Relaxed structures: P63mc CdS(10-10) on C2/m CuNbO3(110)

3 cells of CdS(10-10) on 2 of CuNbO3(110), with [0001] along [001]; the film is strained by +2.4% and −1.7% in the plane and −0.6% along its normal. The learned potential PET-MAD placed the film on the substrate, for up to three pairs of terminations. DFT then relaxed up to 6 Å on each side of the interface, with the rest of the substrate held and the rest of the film rigid, and the same atoms of each slab alone.

The interface (36 Cd, 32 Cu, 32 Nb, 96 O and 36 S atoms), relaxed in r2SCAN+rVV10:
232
Lattice="0.1782 6.6822 0 -12.6799 0 0 0 0 60.48" pbc="T T F"
O -10.527 4.808 7.509
O -4.187 4.808 7.509
O -8.191 3.447 7.944
O -1.851 3.447 7.944
Cu -9.819 6.419 7.938
Cu -3.479 6.419 7.938
Cu -7.487 5.119 8.046
Cu -1.147 5.119 8.046
O -11.942 2.466 8.162
O -5.602 2.466 8.162
O -6.949 0.064 8.292
O -0.609 0.064 8.292
O -9.322 1.391 8.353
O -2.982 1.391 8.353
Nb -10.204 3.261 8.4
Nb -3.864 3.261 8.4
Nb -7.326 1.785 8.686
Nb -0.986 1.785 8.686
O -10.15 3.653 10.2
O -3.81 3.653 10.2
O -7.334 2.052 10.559
O -0.994 2.052 10.559
O -10.699 6.176 11.517
O -4.359 6.176 11.517
O -8.128 4.629 11.859
O -1.788 4.629 11.859
Nb -10.152 4.519 11.952
Nb -3.812 4.519 11.952
Cu -10.047 0.952 12.164
Cu -3.707 0.952 12.164
O -11.9 3.616 12.239
O -5.561 3.616 12.239
Nb -7.246 2.862 12.289
Nb -0.906 2.862 12.289
Cu -7.437 6.211 12.566
Cu -1.097 6.211 12.566
O -9.297 2.518 12.726
O -2.957 2.518 12.726
O -6.802 1.107 13.133
O -0.462 1.107 13.133
O -9.991 4.675 13.961
O -3.652 4.675 13.961
O -7.483 3.278 14.354
O -1.143 3.278 14.354
Cu -9.187 6.256 14.532
Cu -2.847 6.256 14.532
Nb -9.534 2.921 14.82
Nb -3.193 2.921 14.82
O -11.239 2.174 14.862
O -4.899 2.174 14.862
Cu -6.775 4.859 14.949
Cu -0.435 4.859 14.949
O -8.67 1.157 15.225
O -2.33 1.157 15.225
Nb -6.638 1.322 15.156
Nb -0.298 1.322 15.156
O -12.326 6.335 15.618
O -5.986 6.335 15.618
O -9.365 3.71 16.499
O -3.026 3.71 16.499
O -6.713 2.222 16.893
O -0.373 2.222 16.893
O -9.914 6.279 17.774
O -3.574 6.279 17.774
Nb -9.44 4.61 18.237
Nb -3.1 4.61 18.237
O -7.408 4.775 18.167
O -1.068 4.775 18.167
Cu -9.303 1.073 18.443
Cu -2.963 1.073 18.443
O -11.18 3.758 18.53
O -4.84 3.758 18.53
Nb -6.545 3.011 18.572
Nb -0.205 3.011 18.572
Cu -6.713 6.359 18.86
Cu -0.373 6.359 18.86
O -8.595 2.654 19.038
O -2.255 2.654 19.038
O -12.427 1.257 19.431
O -6.087 1.257 19.431
O -9.276 4.825 20.259
O -2.936 4.825 20.259
O -6.768 3.428 20.652
O -0.428 3.428 20.652
Cu -8.472 6.406 20.829
Cu -2.132 6.406 20.829
Nb -8.818 3.071 21.118
Nb -2.478 3.071 21.118
O -10.523 2.324 21.16
O -4.183 2.324 21.16
Cu -12.399 5.009 21.247
Cu -6.059 5.009 21.247
O -7.955 1.307 21.523
O -1.615 1.307 21.523
Nb -12.262 1.472 21.453
Nb -5.922 1.472 21.453
O -11.611 6.485 21.916
O -5.271 6.485 21.916
O -8.65 3.86 22.796
O -2.31 3.86 22.796
O -12.337 2.372 23.191
O -5.997 2.372 23.191
O -9.198 6.429 24.072
O -2.859 6.429 24.072
Nb -8.725 4.76 24.534
Nb -2.385 4.76 24.534
O -6.693 4.925 24.465
O -0.353 4.925 24.465
Cu -8.588 1.224 24.741
Cu -2.248 1.224 24.741
O -10.464 3.908 24.828
O -4.124 3.908 24.828
Nb -12.169 3.161 24.87
Nb -5.829 3.161 24.87
Cu -12.338 6.509 25.158
Cu -5.998 6.509 25.158
O -7.88 2.804 25.336
O -1.54 2.804 25.336
O -11.711 1.407 25.729
O -5.371 1.407 25.729
O -8.561 4.975 26.556
O -2.221 4.975 26.556
O -6.029 3.558 26.947
O -12.407 3.587 26.976
Cu -7.735 6.554 27.118
Cu -1.419 6.559 27.087
O -3.426 2.492 27.449
Nb -8.124 3.178 27.366
O -9.839 2.492 27.518
Nb -1.729 3.277 27.487
Cu -11.647 5.144 27.547
Cu -5.334 5.147 27.526
O -0.918 1.446 27.784
Nb -11.571 1.539 27.752
O -7.245 1.466 27.833
Nb -5.165 1.67 27.775
O -4.564 6.642 28.143
O -10.807 6.582 28.225
O -7.834 4.27 28.894
O -1.666 3.9 29.264
O -11.703 2.36 29.475
O -5.217 2.392 29.558
O -9.761 3.707 30.667
Nb -7.986 4.38 30.777
O -5.962 4.717 30.784
Nb -11.35 2.841 31.242
Nb -1.635 4.213 31.21
O -12.322 4.665 31.314
O -2.032 5.992 31.305
Cu -5.391 6.366 31.293
Nb -5.199 2.936 31.368
Cu -1.437 0.888 31.511
O -3.399 3.472 31.534
Cu -11.539 6.307 31.524
Cu -7.96 0.999 31.564
O -7.342 2.733 31.561
O -0.64 2.483 31.663
O -8.349 5.956 31.671
O -10.816 1.184 31.928
O -5.101 1.225 32.117
S -10.121 3.939 33.692
Cd -9.819 6.471 33.695
S -5.714 4.051 33.834
S -1.548 4.204 33.923
Cd -5.581 6.595 33.989
Cd -1.37 6.671 34.135
S -7.96 0.716 34.925
Cd -7.945 3.279 34.864
S -12.048 0.768 35.015
Cd -12.132 3.319 35.044
Cd -3.635 3.378 35.05
S -3.687 0.836 35.088
S -7.879 4.076 37.323
S -12.106 4.119 37.437
Cd -7.793 6.629 37.375
Cd -12.006 6.655 37.412
S -3.646 4.13 37.459
Cd -3.555 6.652 37.46
S -10.075 0.771 38.561
S -5.848 0.771 38.561
S -1.622 0.771 38.561
Cd -9.987 3.312 38.561
Cd -5.76 3.312 38.561
Cd -1.534 3.312 38.561
S -9.986 4.113 40.969
S -5.759 4.113 40.969
S -1.533 4.113 40.969
Cd -9.898 6.653 40.97
Cd -5.671 6.653 40.97
Cd -1.444 6.653 40.97
S -12.188 0.771 42.134
S -7.962 0.771 42.134
S -3.735 0.771 42.134
Cd -12.1 3.312 42.133
Cd -7.874 3.312 42.133
Cd -3.647 3.312 42.133
S -12.099 4.113 44.542
S -7.873 4.113 44.542
S -3.646 4.113 44.542
Cd -12.011 6.653 44.542
Cd -7.784 6.653 44.542
Cd -3.558 6.653 44.542
S -10.075 0.771 45.706
S -5.848 0.771 45.706
S -1.622 0.771 45.706
Cd -9.987 3.312 45.706
Cd -5.76 3.312 45.706
Cd -1.534 3.312 45.706
S -9.986 4.113 48.114
S -5.759 4.113 48.114
S -1.533 4.113 48.114
Cd -9.898 6.653 48.115
Cd -5.671 6.653 48.115
Cd -1.444 6.653 48.115
Cd -12.1 3.266 49.208
Cd -7.873 3.266 49.208
Cd -3.647 3.266 49.208
S -12.188 0.73 49.303
S -7.961 0.73 49.303
S -3.735 0.73 49.303
S -12.102 4.059 51.638
S -7.875 4.059 51.638
S -3.649 4.059 51.638
Cd -11.995 6.645 51.782
Cd -7.769 6.645 51.782
Cd -3.542 6.645 51.782
Cd -9.987 2.878 52.254
Cd -5.76 2.878 52.254
Cd -1.534 2.878 52.254
S -10.062 0.583 52.986
S -5.836 0.583 52.986
S -1.609 0.583 52.986

The strained slab of P63mc CdS(10-10) alone (36 Cd and 36 S atoms), relaxed in r2SCAN+rVV10:
72
Lattice="0.1782 6.6822 0 -12.6799 0 0 0 0 33.6" pbc="T T F"
S -9.972 3.935 7.152
S -5.746 3.936 7.151
S -1.52 3.936 7.152
Cd -9.897 6.23 7.884
Cd -5.671 6.23 7.884
Cd -1.443 6.231 7.884
Cd -12.084 3.312 8.355
Cd -7.857 3.311 8.354
Cd -3.631 3.31 8.354
S -12.189 0.726 8.499
S -7.964 0.725 8.499
S -3.736 0.724 8.499
S -12.097 4.076 10.839
S -7.871 4.074 10.839
S -3.644 4.076 10.839
Cd -12.009 6.612 10.929
Cd -7.783 6.611 10.929
Cd -3.556 6.611 10.929
S -10.074 0.776 12.024
S -5.847 0.776 12.024
S -1.62 0.776 12.024
Cd -9.986 3.317 12.024
Cd -5.759 3.317 12.024
Cd -1.532 3.317 12.024
S -9.985 4.118 14.432
S -5.758 4.118 14.432
S -1.532 4.118 14.432
Cd -9.896 6.658 14.433
Cd -5.67 6.658 14.433
Cd -1.443 6.658 14.433
S -12.187 0.776 15.597
S -7.96 0.776 15.597
S -3.734 0.776 15.597
Cd -12.099 3.317 15.596
Cd -7.872 3.317 15.596
Cd -3.646 3.317 15.596
S -12.098 4.118 18.004
S -7.871 4.118 18.004
S -3.645 4.118 18.004
Cd -12.01 6.658 18.005
Cd -7.783 6.658 18.005
Cd -3.556 6.658 18.005
S -10.074 0.776 19.169
S -5.847 0.776 19.169
S -1.62 0.776 19.169
Cd -9.986 3.317 19.169
Cd -5.759 3.317 19.169
Cd -1.532 3.317 19.169
S -9.985 4.118 21.577
S -5.758 4.118 21.577
S -1.532 4.118 21.577
Cd -9.896 6.658 21.578
Cd -5.67 6.658 21.578
Cd -1.443 6.658 21.578
Cd -12.099 3.271 22.671
Cd -7.872 3.271 22.671
Cd -3.645 3.271 22.671
S -12.187 0.735 22.766
S -7.96 0.735 22.766
S -3.733 0.735 22.766
S -12.101 4.064 25.101
S -7.874 4.064 25.101
S -3.647 4.064 25.101
Cd -11.994 6.65 25.245
Cd -7.768 6.65 25.245
Cd -3.541 6.65 25.245
Cd -9.986 2.883 25.717
Cd -5.759 2.883 25.717
Cd -1.532 2.883 25.717
S -10.061 0.588 26.449
S -5.835 0.588 26.449
S -1.608 0.588 26.449

The interface (36 Cd, 32 Cu, 32 Nb, 96 O and 36 S atoms), relaxed in r2SCAN+rVV10:
232
Lattice="0.1782 6.6822 0 -12.6799 0 0 0 0 60.48" pbc="T T F"
O -7.651 2.11 7.699
O -1.311 2.11 7.699
O -10.812 6.198 8.769
O -4.472 6.198 8.769
O -8.337 4.659 8.956
O -1.997 4.659 8.956
O -11.861 3.576 9.067
O -5.521 3.576 9.067
Nb -7.353 2.837 9.214
Nb -1.013 2.837 9.214
Cu -10.175 1.007 9.372
Cu -3.836 1.007 9.372
Nb -10.282 4.598 9.414
Nb -3.942 4.598 9.414
Cu -7.576 6.234 9.678
Cu -1.236 6.234 9.678
O -9.384 2.572 9.926
O -3.044 2.572 9.926
O -6.926 1.14 10.262
O -0.586 1.14 10.262
O -10.162 4.735 11.289
O -3.822 4.735 11.289
O -7.517 3.301 11.534
O -1.177 3.301 11.534
Cu -9.244 6.253 11.84
Cu -2.904 6.253 11.84
O -11.213 2.174 11.973
O -4.873 2.174 11.973
Nb -9.433 2.834 12.017
Nb -3.093 2.834 12.017
Cu -6.805 4.878 12.092
Cu -0.465 4.878 12.092
Nb -6.584 1.383 12.251
Nb -0.244 1.383 12.251
O -8.671 1.133 12.476
O -2.33 1.133 12.476
O -12.33 6.369 12.676
O -5.99 6.369 12.676
O -9.365 3.71 13.649
O -3.026 3.71 13.649
O -6.713 2.222 14.044
O -0.373 2.222 14.044
O -9.914 6.279 14.924
O -3.574 6.279 14.924
O -7.408 4.775 15.317
O -1.068 4.775 15.317
Nb -9.44 4.61 15.387
Nb -3.1 4.61 15.387
Cu -9.303 1.073 15.594
Cu -2.963 1.073 15.594
Nb -6.545 3.011 15.723
Nb -0.205 3.011 15.723
O -11.18 3.758 15.68
O -4.84 3.758 15.68
Cu -6.713 6.359 16.011
Cu -0.373 6.359 16.011
O -8.595 2.654 16.188
O -2.255 2.654 16.188
O -12.427 1.257 16.581
O -6.087 1.257 16.581
O -9.276 4.825 17.409
O -2.936 4.825 17.409
O -6.768 3.428 17.802
O -0.428 3.428 17.802
Cu -8.472 6.406 17.98
Cu -2.132 6.406 17.98
O -10.523 2.324 18.31
O -4.183 2.324 18.31
Nb -8.818 3.071 18.268
Nb -2.478 3.071 18.268
Cu -12.399 5.009 18.397
Cu -6.059 5.009 18.397
Nb -12.262 1.472 18.604
Nb -5.922 1.472 18.604
O -7.955 1.307 18.673
O -1.615 1.307 18.673
O -11.611 6.485 19.066
O -5.271 6.485 19.066
O -8.65 3.86 19.947
O -2.31 3.86 19.947
O -12.337 2.372 20.342
O -5.997 2.372 20.342
O -9.198 6.429 21.222
O -2.859 6.429 21.222
O -6.693 4.925 21.615
O -0.353 4.925 21.615
Nb -8.725 4.76 21.685
Nb -2.385 4.76 21.685
Cu -8.588 1.224 21.891
Cu -2.248 1.224 21.891
Nb -12.169 3.161 22.02
Nb -5.829 3.161 22.02
O -10.464 3.908 21.978
O -4.124 3.908 21.978
Cu -12.338 6.509 22.309
Cu -5.998 6.509 22.309
O -7.88 2.804 22.486
O -1.54 2.804 22.486
O -11.711 1.407 22.879
O -5.371 1.407 22.879
O -8.561 4.975 23.707
O -2.221 4.975 23.707
O -12.392 3.578 24.1
O -6.052 3.578 24.1
Cu -7.756 6.556 24.277
Cu -1.416 6.556 24.277
O -9.808 2.474 24.608
O -3.468 2.474 24.608
Nb -8.103 3.221 24.566
Nb -1.763 3.221 24.566
Cu -11.684 5.159 24.695
Cu -5.344 5.159 24.695
Nb -11.547 1.622 24.901
Nb -5.207 1.622 24.901
O -7.24 1.457 24.971
O -0.9 1.457 24.971
O -10.896 6.635 25.364
O -4.556 6.635 25.364
O -7.935 4.01 26.245
O -1.595 4.01 26.245
O -11.622 2.522 26.639
O -5.282 2.522 26.639
O -2.13 6.657 27.402
O -8.473 6.63 27.566
Nb -1.705 4.991 27.927
O -6.002 5.067 27.874
O -12.315 5.166 27.882
Nb -8.064 4.936 28.012
Cu -1.533 1.452 28.083
O -3.451 4.128 28.213
Cu -7.868 1.401 28.303
Nb -11.524 3.376 28.279
Nb -5.146 3.353 28.311
O -9.806 4.109 28.256
Cu -11.805 0.077 28.56
Cu -5.303 6.641 28.555
O -0.832 3.035 28.683
O -7.172 2.976 28.917
O -4.62 1.495 29.1
O -11.005 1.643 29.221
O -1.541 5.218 29.905
O -7.893 5.16 29.952
O -5.227 3.671 30.389
O -11.723 3.83 30.421
Cu -0.905 0.111 30.459
Cu -7.153 0.018 30.611
O -2.774 2.589 30.669
Nb -1.115 3.446 30.819
Cu -4.559 5.304 30.931
Nb -4.419 1.658 31.046
Nb -7.314 3.448 31.04
Cu -10.983 5.403 30.987
O -0.243 1.681 31.175
Nb -10.855 1.942 31.196
O -9.191 2.878 31.162
O -6.379 1.61 31.283
O -10.414 0.236 31.591
O -3.843 0.022 31.682
O -6.795 4.799 32.109
O -1.204 4.245 32.425
S -3.707 2.655 33.466
Cd -3.168 5.186 33.539
S -11.601 2.617 33.62
Cd -11.913 5.127 33.736
S -7.665 2.568 33.794
Cd -7.477 5.04 34.229
Cd -1.362 2.07 34.506
S -9.725 5.955 34.818
S -1.212 6.214 34.827
Cd -5.577 1.835 34.922
S -5.261 5.997 34.869
Cd -9.671 1.778 34.979
S -1.29 2.729 37.056
Cd -1.206 5.271 37.216
S -9.742 2.735 37.296
S -5.515 2.731 37.278
Cd -9.664 5.269 37.255
Cd -5.406 5.261 37.269
Cd -11.854 1.94 38.383
Cd -7.628 1.94 38.383
Cd -3.401 1.94 38.383
S -11.764 6.082 38.383
S -7.537 6.082 38.383
S -3.311 6.082 38.383
S -11.853 2.741 40.791
S -7.627 2.741 40.791
S -3.4 2.741 40.791
Cd -11.765 5.281 40.792
Cd -7.538 5.281 40.792
Cd -3.312 5.281 40.792
Cd -9.741 1.94 41.955
Cd -5.514 1.94 41.955
Cd -1.288 1.94 41.955
S -9.651 6.082 41.956
S -5.424 6.082 41.956
S -1.197 6.082 41.956
S -9.74 2.741 44.363
S -5.513 2.741 44.363
S -1.287 2.741 44.363
Cd -9.652 5.281 44.364
Cd -5.425 5.281 44.364
Cd -1.198 5.281 44.364
Cd -11.854 1.94 45.528
Cd -7.628 1.94 45.528
Cd -3.401 1.94 45.528
S -11.764 6.082 45.528
S -7.537 6.082 45.528
S -3.311 6.082 45.528
S -11.853 2.741 47.936
S -7.627 2.741 47.936
S -3.4 2.741 47.936
Cd -11.765 5.281 47.937
Cd -7.538 5.281 47.937
Cd -3.312 5.281 47.937
Cd -9.74 1.894 49.029
Cd -5.514 1.894 49.029
Cd -1.287 1.894 49.029
S -9.65 6.04 49.125
S -5.424 6.04 49.125
S -1.197 6.04 49.125
S -9.742 2.687 51.46
S -5.516 2.687 51.46
S -1.289 2.687 51.46
Cd -9.636 5.273 51.604
Cd -5.409 5.273 51.604
Cd -1.183 5.273 51.604
Cd -11.854 1.506 52.076
Cd -7.627 1.506 52.076
Cd -3.401 1.506 52.076
S -11.752 5.893 52.808
S -7.525 5.893 52.808
S -3.298 5.893 52.808
